Relaxed surfaces of CoTi2O5 (Cmcm)

Miller indices refer to the conventional cell with roughly a = 3.7 Å, b = 9.7 Å, c = 10.1 Å. A slab's termination, or an adsorbate's site, needn't be the most stable one. Unless it was free, the lattice is the bulk crystal's, which may come from another functional.

A (023) slab with CH3 added as an adsorbate (CCo12H3O60Ti24, net moment 1 μB), relaxed in r2SCAN+U with the first 32 atoms held:
100
Lattice="7.4494 0 0 1.8626 17.7863 0 0 0 22.6164" pbc="T T F"
O 1.86 6.672 6.093
O 5.584 6.673 6.095
O 3.723 0.872 6.506
O 7.446 0.872 6.504
O 1.86 3.644 6.607
O 5.585 3.644 6.607
O 3.722 8.887 6.815
O 7.448 8.887 6.815
Co 3.723 2.817 6.888
Co 7.448 2.816 6.888
O 1.86 14.842 6.938
O 5.585 14.841 6.939
Ti 1.86 8.208 7.078
Ti 5.585 8.209 7.079
O 3.722 16.578 7.292
O 7.447 16.579 7.298
Ti 1.86 17.157 7.295
Ti 5.584 17.157 7.295
Ti 1.86 5.32 7.361
Ti 5.585 5.319 7.361
Ti 3.72 14.509 7.444
Ti 7.445 14.508 7.445
Co 3.723 10.686 7.744
Co 7.447 10.686 7.745
O 3.722 5.113 7.86
O 7.448 5.114 7.861
O 3.723 12.714 7.851
O 7.447 12.713 7.851
O 1.86 10.123 8.314
O 5.585 10.122 8.313
O 1.861 7.2 8.507
O 5.585 7.199 8.507
O 3.709 2.592 8.877
O 7.46 2.587 8.878
O 1.869 17.485 9.165
O 5.574 17.484 9.166
O 3.726 14.779 9.26
O 7.44 14.785 9.263
O 1.86 4.738 9.543
O 5.585 4.719 9.52
Ti 3.723 4.321 9.748
Ti 7.447 4.317 9.748
Co 3.721 16.753 9.71
Co 7.446 16.757 9.699
Ti 3.724 12.974 9.889
Ti 7.438 13.004 9.941
O 3.674 10.997 10.006
O 7.49 11.006 10.011
Ti 1.851 10.506 10.172
Ti 5.582 10.481 10.24
O 5.574 12.624 10.157
O 1.865 12.657 10.15
Ti 3.738 1.476 10.344
Ti 7.43 1.475 10.344
Co 1.855 6.775 10.406
Co 5.587 6.779 10.394
O 1.858 1.013 10.629
O 5.585 1.011 10.573
O 1.845 8.746 10.854
O 5.59 8.7 10.948
O 3.743 6.029 10.958
O 7.425 6.02 10.964
O 3.731 3.149 11.237
O 7.436 3.148 11.237
O 3.695 16.31 11.619
O 7.452 16.338 11.6
O 3.727 13.437 11.844
O 7.442 13.436 11.838
O 3.727 0.612 12.252
O 7.44 0.623 12.265
O 1.862 10.798 12.313
O 5.582 10.784 12.422
Co 1.846 12.803 12.364
Co 5.598 12.789 12.389
Ti 1.861 0.498 12.66
Ti 1.854 8.994 12.687
Ti 5.584 8.989 12.741
Ti 5.582 0.402 12.755
Ti 3.722 6.377 12.828
Ti 7.442 6.358 12.838
O 1.855 6.895 12.759
O 5.584 6.903 12.881
Ti 3.718 15.141 12.891
Ti 7.444 15.285 12.995
Co 7.409 2.948 13.224
Co 3.755 2.964 13.223
O 3.689 8.6 13.224
O 7.475 8.607 13.232
O 1.871 14.643 13.32
O 5.571 14.644 13.321
O 1.866 2.082 13.516
O 5.576 2.077 13.527
O 3.708 4.874 13.639
O 7.457 4.854 13.651
O 7.432 16.831 14.015
O 3.757 16.856 14.035
C 4.015 16.987 15.43
H 5.034 16.658 15.644
H 2.041 0.244 15.729
H 3.299 16.381 15.989

A (023) slab with CH3 added as an adsorbate (CCo12H3O60Ti24, net moment 1 μB), relaxed in r2SCAN+U with the first 32 atoms held:
100
Lattice="7.4494 0 0 1.8626 17.7863 0 0 0 22.6164" pbc="T T F"
O 1.86 6.672 6.093
O 5.584 6.673 6.095
O 3.723 0.872 6.506
O 7.446 0.872 6.504
O 1.86 3.644 6.607
O 5.585 3.644 6.607
O 3.722 8.887 6.815
O 7.448 8.887 6.815
Co 3.723 2.817 6.888
Co 7.448 2.816 6.888
O 1.86 14.842 6.938
O 5.585 14.841 6.939
Ti 1.86 8.208 7.078
Ti 5.585 8.209 7.079
O 3.722 16.578 7.292
O 7.447 16.579 7.298
Ti 1.86 17.157 7.295
Ti 5.584 17.157 7.295
Ti 1.86 5.32 7.361
Ti 5.585 5.319 7.361
Ti 3.72 14.509 7.444
Ti 7.445 14.508 7.445
Co 3.723 10.686 7.744
Co 7.447 10.686 7.745
O 3.722 5.113 7.86
O 7.448 5.114 7.861
O 3.723 12.714 7.851
O 7.447 12.713 7.851
O 1.86 10.123 8.314
O 5.585 10.122 8.313
O 1.861 7.2 8.507
O 5.585 7.199 8.507
O 3.727 2.588 8.881
O 7.442 2.593 8.884
O 3.72 14.811 9.249
O 1.854 17.493 9.164
O 5.59 17.5 9.166
O 7.447 14.771 9.281
O 1.868 4.749 9.557
O 5.577 4.748 9.563
Ti 3.723 4.243 9.722
Co 7.448 16.748 9.72
Co 3.72 16.755 9.715
Ti 7.449 4.264 9.751
Ti 3.724 13.027 9.945
O 7.448 10.893 10.019
Ti 7.447 13.011 9.975
O 3.723 10.877 10.063
Ti 1.862 10.514 10.153
Ti 5.585 10.511 10.152
O 1.815 12.517 10.207
O 5.631 12.52 10.206
Ti 3.716 1.423 10.385
Ti 7.446 1.434 10.376
Co 1.823 6.766 10.385
Co 5.621 6.764 10.385
O 1.86 1.007 10.566
O 5.58 1.015 10.587
O 1.801 8.73 10.869
O 5.644 8.728 10.869
O 7.449 6.034 11.004
O 3.72 6.131 11.017
O 7.454 3.148 11.243
O 3.712 3.168 11.241
O 3.728 16.341 11.621
O 7.436 16.359 11.624
O 7.447 13.44 11.864
O 3.716 13.422 11.96
O 7.448 0.635 12.266
O 3.718 0.654 12.269
O 1.859 10.784 12.361
O 5.585 10.785 12.356
Co 1.858 12.851 12.413
Co 5.58 12.854 12.399
Ti 1.822 9.018 12.67
Ti 5.625 9.019 12.669
Ti 1.85 0.36 12.789
Ti 5.592 0.387 12.77
Ti 3.722 6.498 12.792
Ti 7.447 6.333 12.867
O 1.86 6.892 12.921
O 5.585 6.892 12.916
Ti 3.72 15.255 13.008
Ti 7.443 15.299 13.034
O 3.721 8.546 13.118
Co 3.712 2.791 13.188
Co 7.453 2.881 13.23
O 7.448 8.63 13.207
O 1.838 14.678 13.341
O 5.601 14.673 13.342
O 1.859 2.077 13.543
O 5.581 2.092 13.529
O 7.445 4.832 13.67
O 3.735 4.852 13.746
O 3.717 16.835 14.033
O 7.448 16.864 14.035
C 3.815 5.02 15.162
H 3.803 6.085 15.437
H 4.747 4.586 15.53
H 2.957 4.541 15.636

A (023) slab with CH3 added as an adsorbate (CCo12H3O60Ti24, net moment 1 μB), relaxed in r2SCAN+U with the first 32 atoms held:
100
Lattice="7.4494 0 0 1.8626 17.7863 0 0 0 22.6164" pbc="T T F"
O 1.86 6.672 6.093
O 5.584 6.673 6.095
O 3.723 0.872 6.506
O 7.446 0.872 6.504
O 1.86 3.644 6.607
O 5.585 3.644 6.607
O 3.722 8.887 6.815
O 7.448 8.887 6.815
Co 3.723 2.817 6.888
Co 7.448 2.816 6.888
O 1.86 14.842 6.938
O 5.585 14.841 6.939
Ti 1.86 8.208 7.078
Ti 5.585 8.209 7.079
O 3.722 16.578 7.292
O 7.447 16.579 7.298
Ti 1.86 17.157 7.295
Ti 5.584 17.157 7.295
Ti 1.86 5.32 7.361
Ti 5.585 5.319 7.361
Ti 3.72 14.509 7.444
Ti 7.445 14.508 7.445
Co 3.723 10.686 7.744
Co 7.447 10.686 7.745
O 3.722 5.113 7.86
O 7.448 5.114 7.861
O 3.723 12.714 7.851
O 7.447 12.713 7.851
O 1.86 10.123 8.314
O 5.585 10.122 8.313
O 1.861 7.2 8.507
O 5.585 7.199 8.507
O 3.725 2.612 8.889
O 7.445 2.585 8.875
O 1.861 17.48 9.159
O 5.583 17.49 9.157
O 3.721 14.782 9.267
O 7.446 14.781 9.269
O 1.858 4.734 9.529
O 5.588 4.741 9.535
Ti 7.447 4.292 9.743
Co 3.725 16.774 9.715
Co 7.444 16.773 9.715
Ti 3.722 4.335 9.779
Ti 3.722 13.025 9.938
Ti 7.448 13.027 9.947
O 3.723 10.944 10.004
O 7.448 10.957 10.029
O 1.861 12.587 10.085
O 5.584 12.587 10.084
Ti 1.861 10.497 10.171
Ti 5.585 10.5 10.167
Ti 3.722 1.482 10.354
Ti 7.447 1.462 10.362
Co 1.87 6.756 10.392
Co 5.583 6.76 10.401
O 1.863 1.012 10.582
O 5.581 1.009 10.583
O 1.803 8.746 10.859
O 5.647 8.751 10.855
O 7.454 6.014 10.962
O 3.716 6.079 10.979
O 7.447 3.146 11.234
O 3.721 3.175 11.25
O 3.731 16.335 11.605
O 7.439 16.329 11.605
O 3.723 13.432 11.788
O 7.447 13.414 11.8
O 1.918 10.839 12.239
O 5.528 10.84 12.239
O 3.722 0.645 12.269
O 7.446 0.624 12.261
Co 1.867 12.847 12.357
Co 5.579 12.847 12.358
Ti 1.813 9.041 12.683
Ti 5.633 9.045 12.679
Ti 1.858 0.394 12.751
Ti 5.586 0.394 12.75
Ti 7.449 6.285 12.839
Ti 3.725 6.543 12.9
O 1.756 7.011 12.934
O 5.69 7.006 12.909
Ti 3.724 15.304 13.023
Ti 7.446 15.303 13.026
Co 3.72 2.809 13.212
Co 7.446 2.859 13.222
O 3.727 8.629 13.16
O 7.447 8.936 13.23
O 1.86 14.639 13.296
O 5.585 14.637 13.302
O 1.857 2.064 13.536
O 5.585 2.064 13.537
O 7.445 4.78 13.644
O 3.734 4.782 13.744
O 3.722 16.835 14.02
O 7.447 16.834 14.02
C 3.788 5.14 15.114
H 3.791 6.245 15.233
H 2.911 4.77 15.649
H 4.708 4.774 15.577

A (023) slab with CH3 added as an adsorbate (CCo12H3O60Ti24, net moment 1 μB), relaxed in r2SCAN+U with the first 32 atoms held:
100
Lattice="7.4494 0 0 1.8626 17.7863 0 0 0 22.6164" pbc="T T F"
O 1.86 6.672 6.093
O 5.584 6.673 6.095
O 3.723 0.872 6.506
O 7.446 0.872 6.504
O 1.86 3.644 6.607
O 5.585 3.644 6.607
O 3.722 8.887 6.815
O 7.448 8.887 6.815
Co 3.723 2.817 6.888
Co 7.448 2.816 6.888
O 1.86 14.842 6.938
O 5.585 14.841 6.939
Ti 1.86 8.208 7.078
Ti 5.585 8.209 7.079
O 3.722 16.578 7.292
O 7.447 16.579 7.298
Ti 1.86 17.157 7.295
Ti 5.584 17.157 7.295
Ti 1.86 5.32 7.361
Ti 5.585 5.319 7.361
Ti 3.72 14.509 7.444
Ti 7.445 14.508 7.445
Co 3.723 10.686 7.744
Co 7.447 10.686 7.745
O 3.722 5.113 7.86
O 7.448 5.114 7.861
O 3.723 12.714 7.851
O 7.447 12.713 7.851
O 1.86 10.123 8.314
O 5.585 10.122 8.313
O 1.861 7.2 8.507
O 5.585 7.199 8.507
O 3.731 2.595 8.882
O 7.44 2.595 8.883
O 1.861 17.488 9.162
O 5.584 17.498 9.162
O 3.728 14.781 9.266
O 7.44 14.781 9.266
O 1.867 4.73 9.53
O 5.579 4.757 9.565
Ti 3.718 4.277 9.726
Ti 7.454 4.295 9.75
Co 3.723 16.763 9.711
Co 7.447 16.764 9.709
Ti 3.716 13.01 9.942
Ti 7.458 13.011 9.943
O 3.731 10.948 10.025
O 7.445 10.956 10.019
O 1.863 12.613 10.095
O 5.586 12.579 10.111
Ti 1.864 10.447 10.216
Ti 5.591 10.492 10.166
Ti 3.722 1.452 10.376
Ti 7.446 1.461 10.367
Co 1.828 6.818 10.385
Co 5.619 6.762 10.399
O 1.861 1.017 10.582
O 5.582 1.017 10.585
O 5.64 8.736 10.834
O 1.857 8.751 10.854
O 7.492 6.026 10.976
O 3.672 6.109 10.987
O 3.715 3.175 11.24
O 7.451 3.156 11.241
O 3.737 16.355 11.608
O 7.433 16.356 11.607
O 3.73 13.439 11.803
O 7.44 13.439 11.803
O 1.848 10.85 12.244
O 7.447 0.635 12.266
O 3.722 0.663 12.272
O 5.579 10.792 12.287
Co 1.86 12.846 12.351
Co 5.585 12.83 12.354
O 5.586 6.813 12.731
Ti 5.619 8.991 12.674
Ti 1.851 0.4 12.763
Ti 5.593 0.403 12.762
Ti 7.455 6.356 12.846
Ti 3.715 6.507 12.77
Ti 1.825 9.045 12.801
O 1.859 6.928 12.945
Ti 3.727 15.301 13.011
Ti 7.444 15.302 13.01
Co 3.718 2.825 13.188
Co 7.447 2.925 13.23
O 3.824 8.487 13.197
O 7.333 8.556 13.288
O 5.585 14.646 13.3
O 1.86 14.659 13.286
O 1.857 2.096 13.528
O 5.586 2.098 13.527
O 3.749 4.862 13.748
O 7.441 4.862 13.68
O 3.721 16.845 14.019
O 7.449 16.847 14.018
C 3.958 5.035 15.151
H 4.929 4.622 15.431
H 3.947 6.099 15.423
H 3.156 4.54 15.703

A (023) slab with CH3 added as an adsorbate (CCo12H3O60Ti24, net moment 1 μB), relaxed in r2SCAN+U with the first 32 atoms held:
100
Lattice="7.4494 0 0 1.8626 17.7863 0 0 0 22.6164" pbc="T T F"
O 1.86 6.672 6.093
O 5.584 6.673 6.095
O 3.723 0.872 6.506
O 7.446 0.872 6.504
O 1.86 3.644 6.607
O 5.585 3.644 6.607
O 3.722 8.887 6.815
O 7.448 8.887 6.815
Co 3.723 2.817 6.888
Co 7.448 2.816 6.888
O 1.86 14.842 6.938
O 5.585 14.841 6.939
Ti 1.86 8.208 7.078
Ti 5.585 8.209 7.079
O 3.722 16.578 7.292
O 7.447 16.579 7.298
Ti 1.86 17.157 7.295
Ti 5.584 17.157 7.295
Ti 1.86 5.32 7.361
Ti 5.585 5.319 7.361
Ti 3.72 14.509 7.444
Ti 7.445 14.508 7.445
Co 3.723 10.686 7.744
Co 7.447 10.686 7.745
O 3.722 5.113 7.86
O 7.448 5.114 7.861
O 3.723 12.714 7.851
O 7.447 12.713 7.851
O 1.86 10.123 8.314
O 5.585 10.122 8.313
O 1.861 7.2 8.507
O 5.585 7.199 8.507
O 3.721 2.587 8.88
O 7.449 2.588 8.882
O 1.861 17.501 9.157
O 5.583 17.496 9.16
O 3.722 14.786 9.265
O 7.446 14.793 9.262
O 1.861 4.734 9.534
O 5.585 4.731 9.534
Ti 3.722 4.289 9.747
Ti 7.449 4.289 9.746
Co 3.718 16.768 9.676
Co 7.451 16.766 9.676
Ti 3.727 13.011 9.938
Ti 7.443 13.017 9.939
O 3.721 10.912 10.037
O 7.449 10.912 10.041
Ti 1.859 10.506 10.168
Ti 5.586 10.498 10.161
O 5.576 12.547 10.181
O 1.87 12.577 10.228
Ti 3.722 1.457 10.364
Ti 7.445 1.459 10.369
Co 1.86 6.764 10.396
Co 5.585 6.756 10.393
O 1.859 1.008 10.601
O 5.584 1.013 10.599
O 1.861 8.747 10.857
O 5.585 8.733 10.851
O 3.722 6.035 10.958
O 7.448 6.036 10.958
O 3.72 3.149 11.239
O 7.449 3.15 11.241
O 3.697 16.323 11.568
O 7.474 16.325 11.57
O 3.782 13.46 11.942
O 7.384 13.463 11.96
O 3.722 0.614 12.261
O 7.446 0.616 12.264
O 1.86 10.799 12.323
O 5.585 10.772 12.318
Co 1.863 12.83 12.372
Co 5.58 12.75 12.384
Ti 1.861 9.004 12.679
Ti 5.585 8.979 12.674
Ti 1.861 0.433 12.75
Ti 5.582 0.427 12.754
Ti 3.72 6.359 12.824
Ti 7.451 6.361 12.824
O 1.861 6.924 12.816
O 5.585 6.916 12.822
Ti 3.635 15.312 12.967
Ti 7.537 15.302 12.961
Co 3.723 2.928 13.228
Co 7.445 2.931 13.231
O 3.722 8.64 13.191
O 7.449 8.639 13.19
O 1.86 14.679 13.321
O 1.859 2.091 13.523
O 5.585 2.089 13.523
O 3.719 4.86 13.626
O 7.452 4.862 13.629
O 5.583 14.652 13.608
O 3.731 16.83 13.998
O 7.435 16.823 13.996
C 5.565 14.619 15.054
H 6.405 14.023 15.424
H 4.642 14.148 15.409
H 5.629 15.634 15.443

A (023) slab with CH3 added as an adsorbate (CCo12H3O60Ti24, net moment 1 μB), relaxed in r2SCAN+U with the first 32 atoms held:
100
Lattice="7.4494 0 0 1.8626 17.7863 0 0 0 22.6164" pbc="T T F"
O 1.86 6.672 6.093
O 5.584 6.673 6.095
O 3.723 0.872 6.506
O 7.446 0.872 6.504
O 1.86 3.644 6.607
O 5.585 3.644 6.607
O 3.722 8.887 6.815
O 7.448 8.887 6.815
Co 3.723 2.817 6.888
Co 7.448 2.816 6.888
O 1.86 14.842 6.938
O 5.585 14.841 6.939
Ti 1.86 8.208 7.078
Ti 5.585 8.209 7.079
O 3.722 16.578 7.292
O 7.447 16.579 7.298
Ti 1.86 17.157 7.295
Ti 5.584 17.157 7.295
Ti 1.86 5.32 7.361
Ti 5.585 5.319 7.361
Ti 3.72 14.509 7.444
Ti 7.445 14.508 7.445
Co 3.723 10.686 7.744
Co 7.447 10.686 7.745
O 3.722 5.113 7.86
O 7.448 5.114 7.861
O 3.723 12.714 7.851
O 7.447 12.713 7.851
O 1.86 10.123 8.314
O 5.585 10.122 8.313
O 1.861 7.2 8.507
O 5.585 7.199 8.507
O 3.721 2.588 8.88
O 7.449 2.59 8.88
O 1.861 17.5 9.155
O 5.583 17.495 9.157
O 3.719 14.795 9.267
O 7.447 14.793 9.268
O 1.861 4.731 9.528
O 5.585 4.728 9.528
Ti 3.722 4.297 9.744
Ti 7.448 4.299 9.744
Co 3.72 16.78 9.676
Co 7.449 16.781 9.675
O 5.585 12.596 9.948
Ti 3.76 13.047 9.984
Ti 7.41 13.047 9.984
O 3.722 10.968 10.052
O 7.448 10.967 10.053
O 1.86 12.601 10.147
Ti 1.861 10.525 10.155
Ti 5.585 10.511 10.183
Ti 3.722 1.468 10.367
Ti 7.447 1.471 10.367
Co 1.861 6.77 10.396
Co 5.585 6.76 10.392
O 1.86 1.016 10.598
O 5.584 1.016 10.596
O 5.585 8.735 10.818
O 1.861 8.766 10.833
O 3.722 6.033 10.946
O 7.449 6.034 10.945
O 3.722 3.153 11.241
O 7.446 3.157 11.24
O 3.708 16.336 11.565
O 7.466 16.337 11.565
O 3.776 13.496 11.821
O 7.394 13.496 11.824
O 3.723 0.608 12.261
O 7.447 0.624 12.261
O 1.861 10.819 12.292
O 5.586 10.769 12.268
Co 1.861 12.836 12.314
Co 5.588 12.675 12.642
Ti 1.86 0.439 12.744
Ti 5.584 0.437 12.745
Ti 1.859 9.014 12.659
Ti 5.584 8.991 12.654
Ti 3.721 6.37 12.812
Ti 7.449 6.368 12.811
O 1.86 6.931 12.774
O 5.586 6.917 12.793
Ti 3.649 15.313 12.958
Ti 7.526 15.311 12.958
Co 3.722 2.947 13.231
Co 7.447 2.942 13.23
O 3.712 8.642 13.172
O 7.459 8.643 13.172
O 1.862 14.659 13.284
O 1.864 2.098 13.516
O 5.581 2.098 13.515
O 3.715 4.876 13.628
O 7.457 4.872 13.624
O 5.586 14.668 13.607
O 3.709 16.825 13.989
O 7.458 16.824 13.989
C 5.555 14.709 15.055
H 4.614 14.286 15.42
H 5.65 15.739 15.393
H 6.366 14.096 15.456

A (023) slab with CH3 added as an adsorbate (CCo12H3O60Ti24, net moment 1 μB), relaxed in r2SCAN+U with the first 32 atoms held:
100
Lattice="7.4494 0 0 1.8626 17.7863 0 0 0 22.6164" pbc="T T F"
O 1.86 6.672 6.093
O 5.584 6.673 6.095
O 3.723 0.872 6.506
O 7.446 0.872 6.504
O 1.86 3.644 6.607
O 5.585 3.644 6.607
O 3.722 8.887 6.815
O 7.448 8.887 6.815
Co 3.723 2.817 6.888
Co 7.448 2.816 6.888
O 1.86 14.842 6.938
O 5.585 14.841 6.939
Ti 1.86 8.208 7.078
Ti 5.585 8.209 7.079
O 3.722 16.578 7.292
O 7.447 16.579 7.298
Ti 1.86 17.157 7.295
Ti 5.584 17.157 7.295
Ti 1.86 5.32 7.361
Ti 5.585 5.319 7.361
Ti 3.72 14.509 7.444
Ti 7.445 14.508 7.445
Co 3.723 10.686 7.744
Co 7.447 10.686 7.745
O 3.722 5.113 7.86
O 7.448 5.114 7.861
O 3.723 12.714 7.851
O 7.447 12.713 7.851
O 1.86 10.123 8.314
O 5.585 10.122 8.313
O 1.861 7.2 8.507
O 5.585 7.199 8.507
O 3.742 2.589 8.884
O 7.427 2.589 8.884
O 1.854 17.491 9.165
O 5.59 17.49 9.166
O 3.716 14.785 9.26
O 7.449 14.786 9.264
O 1.861 4.722 9.513
O 5.584 4.739 9.547
Ti 3.718 4.326 9.746
Ti 7.451 4.326 9.746
Co 3.722 16.756 9.669
Co 7.448 16.756 9.703
Ti 3.716 12.99 9.924
Ti 7.451 13.005 9.947
O 3.766 11 10.006
O 7.398 11.008 10.006
O 5.582 12.652 10.15
Ti 1.853 10.485 10.236
Ti 5.585 10.508 10.166
O 1.86 12.625 10.154
Ti 3.724 1.477 10.349
Ti 7.444 1.478 10.35
Co 1.86 6.786 10.394
Co 5.584 6.778 10.407
O 1.859 0.991 10.575
O 5.584 1.018 10.629
O 5.589 8.748 10.854
O 3.697 6.026 10.961
O 7.473 6.026 10.961
O 1.856 8.701 10.951
O 3.683 3.159 11.235
O 7.485 3.159 11.235
O 3.717 16.343 11.595
O 7.447 16.357 11.61
O 3.717 13.449 11.837
O 7.45 13.449 11.839
O 3.689 0.677 12.32
O 7.478 0.68 12.323
O 5.582 10.8 12.318
O 1.858 10.791 12.41
Co 1.854 12.801 12.38
Co 5.588 12.814 12.36
Ti 1.859 0.242 12.651
Ti 1.859 8.996 12.743
Ti 5.584 9.003 12.685
Ti 5.583 0.396 12.761
Ti 3.718 6.372 12.834
Ti 7.449 6.371 12.834
O 5.584 6.893 12.751
O 1.859 6.901 12.903
Ti 3.719 15.211 12.987
Ti 7.446 15.286 13.002
Co 3.8 2.965 13.199
Co 7.369 2.962 13.199
O 3.754 8.6 13.228
O 7.413 8.602 13.23
O 1.869 14.65 13.313
O 5.574 14.651 13.307
O 5.583 2.088 13.534
O 3.745 4.865 13.649
O 7.423 4.863 13.647
O 1.86 2.132 13.722
O 3.723 16.813 13.977
O 7.444 16.84 14.015
C 1.862 2.027 15.162
H 0.982 1.478 15.507
H 2.75 1.488 15.504
H 1.857 3.031 15.593

A (023) slab with CH3 added as an adsorbate (CCo12H3O60Ti24, net moment 1 μB), relaxed in r2SCAN+U with the first 32 atoms held:
100
Lattice="7.4494 0 0 1.8626 17.7863 0 0 0 22.6164" pbc="T T F"
O 1.86 6.672 6.093
O 5.584 6.673 6.095
O 3.723 0.872 6.506
O 7.446 0.872 6.504
O 1.86 3.644 6.607
O 5.585 3.644 6.607
O 3.722 8.887 6.815
O 7.448 8.887 6.815
Co 3.723 2.817 6.888
Co 7.448 2.816 6.888
O 1.86 14.842 6.938
O 5.585 14.841 6.939
Ti 1.86 8.208 7.078
Ti 5.585 8.209 7.079
O 3.722 16.578 7.292
O 7.447 16.579 7.298
Ti 1.86 17.157 7.295
Ti 5.584 17.157 7.295
Ti 1.86 5.32 7.361
Ti 5.585 5.319 7.361
Ti 3.72 14.509 7.444
Ti 7.445 14.508 7.445
Co 3.723 10.686 7.744
Co 7.447 10.686 7.745
O 3.722 5.113 7.86
O 7.448 5.114 7.861
O 3.723 12.714 7.851
O 7.447 12.713 7.851
O 1.86 10.123 8.314
O 5.585 10.122 8.313
O 1.861 7.2 8.507
O 5.585 7.199 8.507
O 3.711 2.587 8.876
O 7.459 2.586 8.876
O 1.873 17.49 9.167
O 5.569 17.487 9.168
O 3.722 14.776 9.27
O 7.446 14.798 9.258
O 1.861 4.73 9.535
O 5.584 4.727 9.528
Ti 3.722 4.298 9.747
Ti 7.448 4.3 9.747
Co 3.72 16.746 9.716
Co 7.448 16.751 9.705
Ti 3.724 12.983 9.904
Ti 7.45 13.015 9.937
O 3.723 10.9 10.018
O 7.448 10.907 10.045
Ti 1.856 10.502 10.167
Ti 5.59 10.505 10.167
O 1.887 12.555 10.196
O 5.56 12.553 10.197
Ti 3.741 1.457 10.346
Ti 7.427 1.46 10.346
Co 1.86 6.765 10.398
Co 5.584 6.766 10.397
O 1.858 1.014 10.63
O 5.585 1.006 10.56
O 1.858 8.741 10.856
O 5.587 8.742 10.857
O 3.723 6.032 10.955
O 7.446 6.031 10.95
O 3.734 3.147 11.235
O 7.434 3.149 11.232
O 3.682 16.317 11.632
O 7.453 16.333 11.613
O 3.725 13.443 11.893
O 7.443 13.439 11.935
O 3.73 0.615 12.248
O 7.439 0.635 12.267
O 1.868 10.788 12.318
O 5.574 10.79 12.321
Co 1.844 12.823 12.385
Co 5.599 12.821 12.401
Ti 1.864 0.499 12.666
Ti 1.858 9.003 12.679
Ti 5.585 9.004 12.679
Ti 5.581 0.373 12.772
Ti 3.722 6.372 12.821
Ti 7.445 6.36 12.818
O 1.856 6.914 12.805
O 5.588 6.917 12.804
Ti 3.715 15.147 12.912
Ti 7.444 15.259 13
Co 7.399 2.925 13.218
Co 3.773 2.954 13.221
O 3.721 8.623 13.192
O 7.447 8.639 13.192
O 1.878 14.668 13.359
O 5.565 14.671 13.356
O 1.873 2.087 13.512
O 5.576 2.073 13.531
O 3.73 4.874 13.635
O 7.438 4.855 13.617
O 7.431 16.835 14.03
O 3.78 16.88 14.048
C 4.155 16.989 15.419
H 5.194 16.672 15.53
H 2.19 0.238 15.748
H 3.5 16.357 16.023

A (023) slab with CH3 added as an adsorbate (CCo12H3O60Ti24, net moment 1 μB), relaxed in r2SCAN+U with the first 32 atoms held:
100
Lattice="7.4494 0 0 1.8626 17.7863 0 0 0 22.6164" pbc="T T F"
O 1.86 6.672 6.093
O 5.584 6.673 6.095
O 3.723 0.872 6.506
O 7.446 0.872 6.504
O 1.86 3.644 6.607
O 5.585 3.644 6.607
O 3.722 8.887 6.815
O 7.448 8.887 6.815
Co 3.723 2.817 6.888
Co 7.448 2.816 6.888
O 1.86 14.842 6.938
O 5.585 14.841 6.939
Ti 1.86 8.208 7.078
Ti 5.585 8.209 7.079
O 3.722 16.578 7.292
O 7.447 16.579 7.298
Ti 1.86 17.157 7.295
Ti 5.584 17.157 7.295
Ti 1.86 5.32 7.361
Ti 5.585 5.319 7.361
Ti 3.72 14.509 7.444
Ti 7.445 14.508 7.445
Co 3.723 10.686 7.744
Co 7.447 10.686 7.745
O 3.722 5.113 7.86
O 7.448 5.114 7.861
O 3.723 12.714 7.851
O 7.447 12.713 7.851
O 1.86 10.123 8.314
O 5.585 10.122 8.313
O 1.861 7.2 8.507
O 5.585 7.199 8.507
O 3.709 2.589 8.877
O 7.459 2.589 8.877
O 1.87 17.488 9.164
O 5.574 17.484 9.167
O 3.722 14.78 9.26
O 7.442 14.784 9.262
O 1.859 4.738 9.545
O 5.583 4.716 9.519
Ti 3.723 4.318 9.749
Ti 7.444 4.319 9.748
Co 3.72 16.754 9.71
Co 7.448 16.757 9.702
Ti 3.725 12.975 9.895
Ti 7.45 12.998 9.931
O 3.678 10.994 10.007
O 7.485 10.999 10.015
O 1.865 12.643 10.136
Ti 1.852 10.498 10.17
Ti 5.576 10.476 10.238
O 5.581 12.637 10.158
Ti 3.739 1.473 10.342
Ti 7.429 1.475 10.343
Co 1.855 6.769 10.407
Co 5.581 6.782 10.396
O 1.859 1.011 10.629
O 5.585 1.007 10.574
O 1.851 8.741 10.856
O 3.744 6.026 10.963
O 7.417 6.024 10.962
O 5.588 8.705 10.958
O 3.733 3.147 11.236
O 7.436 3.149 11.235
O 3.687 16.303 11.618
O 7.469 16.327 11.602
O 3.706 13.43 11.847
O 7.472 13.422 11.842
O 3.728 0.609 12.251
O 7.441 0.625 12.266
O 1.856 10.79 12.313
O 5.545 10.789 12.438
Co 1.854 12.791 12.377
Co 5.652 12.799 12.384
Ti 1.862 0.497 12.661
Ti 1.85 8.99 12.688
Ti 5.582 0.397 12.754
Ti 3.719 6.369 12.836
Ti 7.435 6.362 12.836
O 1.85 6.893 12.754
Ti 5.574 8.996 12.754
O 5.579 6.903 12.902
Ti 3.717 15.131 12.888
Ti 7.457 15.286 13.004
Co 7.409 2.945 13.22
Co 3.757 2.959 13.224
O 3.68 8.595 13.236
O 7.471 8.61 13.236
O 1.869 14.645 13.337
O 5.574 14.635 13.308
O 1.868 2.079 13.515
O 5.577 2.076 13.524
O 3.701 4.865 13.648
O 7.455 4.855 13.641
O 3.767 16.85 14.031
O 7.426 16.831 14.02
C 4.054 16.974 15.422
H 5.088 16.675 15.606
H 2.053 0.223 15.735
H 3.372 16.339 15.99
